Relaxed structures: P-43m Cu3NbSe4(100) on Fd-3m Si(100)

2 cells of Cu3NbSe4(100) on 4 of Si(100), with [01-1] along [011]; the film is strained by −3.4% and −3.4% in the plane and +1.9% along its normal. The learned potential PET-MAD placed the film on the substrate, for up to three pairs of terminations. DFT then relaxed up to 6 Å on each side of the interface, with the rest of the substrate held and the rest of the film rigid, and the same atoms of each slab alone.

The strained slab of P-43m Cu3NbSe4(100) alone (24 Cu, 8 Nb and 32 Se atoms), relaxed in r2SCAN+rVV10:
64
Lattice="7.6806 0 0 0 7.6806 0 0 0 35.84" pbc="T T F"
Cu 1.607 3.829 6.808
Se 1.615 1.821 7.924
Se 5.457 1.965 7.874
Se 5.457 5.692 7.873
Se 1.616 5.836 7.925
Nb 5.457 7.669 9.266
Cu 7.332 1.95 9.354
Cu 3.582 1.95 9.352
Nb 1.617 3.828 9.424
Cu 3.582 5.706 9.353
Cu 7.333 5.707 9.353
Se 3.603 3.828 10.844
Se 7.311 3.829 10.844
Se 3.488 7.669 10.758
Se 7.424 7.669 10.76
Cu 1.616 3.829 12.215
Cu 5.455 7.669 12.165
Se 1.611 1.862 13.592
Se 5.462 1.956 13.59
Se 5.451 5.703 13.592
Se 1.622 5.796 13.59
Cu 3.536 1.912 15.041
Nb 1.612 3.83 15.047
Cu 7.376 5.753 15.041
Nb 5.453 7.67 15.047
Cu 7.376 1.906 15.056
Cu 3.536 5.746 15.056
Se 3.582 3.821 16.504
Se 7.324 3.833 16.501
Se 3.484 7.673 16.501
Se 7.422 7.661 16.504
Cu 1.613 3.826 17.91
Cu 5.453 7.667 17.91
Se 1.611 1.862 19.32
Se 5.462 1.956 19.318
Se 5.451 5.703 19.32
Se 1.622 5.796 19.318
Cu 3.536 1.912 20.769
Cu 7.376 1.906 20.784
Nb 1.612 3.83 20.776
Cu 3.536 5.746 20.784
Cu 7.376 5.753 20.769
Nb 5.453 7.67 20.776
Se 3.582 3.821 22.233
Se 7.324 3.833 22.229
Se 3.484 7.673 22.229
Se 7.422 7.661 22.233
Cu 1.613 3.826 23.638
Cu 5.453 7.667 23.638
Se 5.452 1.967 24.996
Se 5.448 5.691 25
Se 1.61 1.866 25.064
Se 1.609 5.792 25.059
Nb 5.449 7.672 26.421
Cu 7.343 1.95 26.482
Cu 3.561 1.954 26.476
Nb 1.609 3.831 26.55
Cu 3.555 5.714 26.481
Cu 7.343 5.711 26.475
Se 3.439 7.674 27.911
Se 7.463 7.666 27.907
Se 3.578 3.83 27.951
Se 7.32 3.83 27.951
Cu 5.452 7.648 29.035
